Relaxed structures: P63/mmc Mg(10-10) on P4/mcc TaTe4(100)

8 cells of Mg(10-10) on 3 of TaTe4(100), with [1-210] along [010]; the film is strained by +4.3% and −1.7% in the plane and −1.4% along its normal. The learned potential PET-MAD placed the film on the substrate, for up to three pairs of terminations. DFT then relaxed up to 6 Å on each side of the interface, with the rest of the substrate held and the rest of the film rigid, and the same atoms of each slab alone.

The interface (Mg80Ta12Te48), relaxed in r2SCAN+rVV10:
140
Lattice="6.5517 0 0 0 20.5971 0 0 0 38.4" pbc="T T F"
Te 5.924 0.004 6.691
Te 0.626 3.435 6.694
Te 5.924 6.869 6.691
Te 0.626 10.301 6.694
Te 5.924 13.735 6.691
Te 0.626 17.167 6.694
Te 2.085 0.003 7.804
Te 4.463 3.438 7.8
Te 2.085 6.869 7.804
Te 4.463 10.303 7.8
Te 2.085 13.735 7.804
Te 4.463 17.169 7.8
Ta 6.55 1.724 8.897
Ta 6.549 5.157 8.895
Ta 6.55 8.59 8.897
Ta 6.549 12.023 8.895
Ta 6.55 15.455 8.897
Ta 6.549 18.888 8.895
Te 4.398 0.005 9.772
Te 2.152 3.44 9.768
Te 4.398 6.871 9.772
Te 2.152 10.306 9.768
Te 4.398 13.736 9.772
Te 2.152 17.172 9.768
Te 1.024 0.003 10.997
Te 5.524 3.436 10.999
Te 1.024 6.868 10.997
Te 5.524 10.302 10.999
Te 1.024 13.734 10.997
Te 5.524 17.167 10.999
Te 0.954 3.35 13.065
Te 5.591 6.963 13.059
Te 0.99 10.298 13.078
Te 5.592 13.642 13.059
Te 0.954 17.253 13.067
Te 5.574 20.595 13.093
Te 4.493 10.297 14.388
Te 2.091 20.594 14.397
Te 2.109 6.883 14.649
Te 2.097 13.724 14.646
Te 4.447 3.414 14.664
Te 4.434 17.192 14.67
Ta 6.547 5.16 15.03
Ta 6.539 15.46 15.032
Ta 6.431 1.578 15.27
Ta 0.147 8.718 15.262
Ta 0.145 11.879 15.256
Ta 6.428 19.016 15.277
Te 4.245 0.004 16.308
Te 2.344 10.302 16.287
Te 1.604 3.493 16.486
Te 4.931 6.839 16.497
Te 4.921 13.76 16.48
Te 1.593 17.105 16.507
Te 0.517 0.008 17.605
Te 6.099 10.306 17.599
Te 4.957 3.364 19.02
Te 1.81 6.996 19.018
Te 1.811 13.639 19.006
Te 4.956 17.273 19.028
Mg 5.55 6.129 19.137
Mg 5.556 14.513 19.097
Mg 2.149 4.195 19.152
Mg 2.159 16.439 19.185
Mg 1.875 10.354 19.458
Mg 5.044 0.065 19.695
Mg 1.829 0.056 20.142
Mg 5.047 10.354 20.216
Mg 0.263 2.659 21.088
Mg 3.626 7.731 21.065
Mg 3.63 12.97 21.074
Mg 0.263 18.035 21.076
Mg 3.394 2.502 21.221
Mg 0.2 7.899 21.199
Mg 0.2 12.8 21.209
Mg 3.397 18.201 21.206
Mg 0.066 0.048 22.766
Mg 3.286 10.349 22.779
Mg 0.105 5.229 22.942
Mg 0.114 10.348 22.939
Mg 0.107 15.471 22.943
Mg 3.417 0.05 22.967
Mg 3.384 5.176 22.978
Mg 3.381 15.526 22.977
Mg 1.748 2.625 23.827
Mg 5.066 2.642 23.801
Mg 1.8 7.756 23.802
Mg 5.027 7.782 23.817
Mg 1.802 12.943 23.804
Mg 5.028 12.92 23.82
Mg 1.748 18.077 23.822
Mg 5.065 18.057 23.797
Mg 1.756 0.052 25.688
Mg 5.032 0.052 25.688
Mg 1.756 5.201 25.688
Mg 5.032 5.201 25.688
Mg 1.756 10.351 25.688
Mg 5.032 10.351 25.688
Mg 1.756 15.5 25.688
Mg 5.032 15.5 25.688
Mg 0.118 2.627 26.51
Mg 3.394 2.627 26.51
Mg 0.118 7.776 26.51
Mg 3.394 7.776 26.51
Mg 0.118 12.925 26.51
Mg 3.394 12.925 26.51
Mg 0.118 18.075 26.51
Mg 3.394 18.075 26.51
Mg 0.117 0.053 28.415
Mg 3.393 0.053 28.415
Mg 0.117 5.202 28.415
Mg 3.393 5.202 28.415
Mg 0.117 10.352 28.415
Mg 3.393 10.352 28.415
Mg 0.117 15.501 28.415
Mg 3.393 15.501 28.415
Mg 1.753 2.626 29.167
Mg 5.029 2.626 29.167
Mg 1.753 7.775 29.167
Mg 5.029 7.775 29.167
Mg 1.753 12.924 29.167
Mg 5.029 12.924 29.167
Mg 1.753 18.073 29.167
Mg 5.029 18.073 29.167
Mg 1.755 0.05 31.137
Mg 5.03 0.05 31.137
Mg 1.755 5.199 31.137
Mg 5.03 5.199 31.137
Mg 1.755 10.349 31.137
Mg 5.03 10.349 31.137
Mg 1.755 15.498 31.137
Mg 5.03 15.498 31.137
Mg 0.115 2.624 31.812
Mg 3.391 2.624 31.812
Mg 0.115 7.774 31.812
Mg 3.391 7.774 31.812
Mg 0.115 12.923 31.812
Mg 3.391 12.923 31.812
Mg 0.115 18.072 31.812
Mg 3.391 18.072 31.812

The strained slab of P63/mmc Mg(10-10) alone (Mg80), relaxed in r2SCAN+rVV10:
80
Lattice="6.5517 0 0 0 20.5971 0 0 0 25.6" pbc="T T F"
Mg 1.723 0.061 7.093
Mg 4.998 0.061 7.094
Mg 1.723 5.209 7.092
Mg 4.999 5.21 7.093
Mg 1.721 10.358 7.093
Mg 4.997 10.359 7.091
Mg 1.717 15.51 7.091
Mg 4.998 15.511 7.103
Mg 0.086 2.636 7.759
Mg 3.362 2.635 7.757
Mg 0.086 7.785 7.758
Mg 3.362 7.783 7.758
Mg 0.084 12.933 7.76
Mg 3.361 12.931 7.76
Mg 0.087 18.084 7.761
Mg 3.36 18.082 7.758
Mg 0.084 0.057 9.737
Mg 3.36 0.058 9.735
Mg 0.085 5.207 9.737
Mg 3.361 5.207 9.735
Mg 0.085 10.357 9.735
Mg 3.361 10.354 9.735
Mg 0.088 15.505 9.739
Mg 3.358 15.502 9.731
Mg 1.723 2.632 10.478
Mg 4.998 2.634 10.479
Mg 1.722 7.781 10.478
Mg 4.999 7.781 10.479
Mg 1.722 12.926 10.481
Mg 4.998 12.931 10.481
Mg 1.725 18.081 10.48
Mg 4.998 18.078 10.479
Mg 1.723 0.058 12.385
Mg 4.999 0.058 12.385
Mg 1.723 5.207 12.385
Mg 4.999 5.207 12.385
Mg 1.723 10.356 12.385
Mg 4.999 10.356 12.385
Mg 1.723 15.505 12.385
Mg 4.999 15.505 12.385
Mg 0.085 2.632 13.207
Mg 3.361 2.632 13.207
Mg 0.085 7.782 13.207
Mg 3.361 7.782 13.207
Mg 0.085 12.931 13.207
Mg 3.361 12.931 13.207
Mg 0.085 18.08 13.207
Mg 3.361 18.08 13.207
Mg 0.084 0.059 15.111
Mg 3.36 0.059 15.111
Mg 0.084 5.208 15.111
Mg 3.36 5.208 15.111
Mg 0.084 10.357 15.111
Mg 3.36 10.357 15.111
Mg 0.084 15.507 15.111
Mg 3.36 15.507 15.111
Mg 1.72 2.631 15.864
Mg 4.996 2.631 15.864
Mg 1.72 7.78 15.864
Mg 4.996 7.78 15.864
Mg 1.72 12.93 15.864
Mg 4.996 12.93 15.864
Mg 1.72 18.079 15.864
Mg 4.996 18.079 15.864
Mg 1.721 0.056 17.834
Mg 4.997 0.056 17.834
Mg 1.721 5.205 17.834
Mg 4.997 5.205 17.834
Mg 1.721 10.354 17.834
Mg 4.997 10.354 17.834
Mg 1.721 15.504 17.834
Mg 4.997 15.504 17.834
Mg 0.082 2.63 18.509
Mg 3.358 2.63 18.509
Mg 0.082 7.779 18.509
Mg 3.358 7.779 18.509
Mg 0.082 12.928 18.509
Mg 3.358 12.928 18.509
Mg 0.082 18.078 18.509
Mg 3.358 18.078 18.509
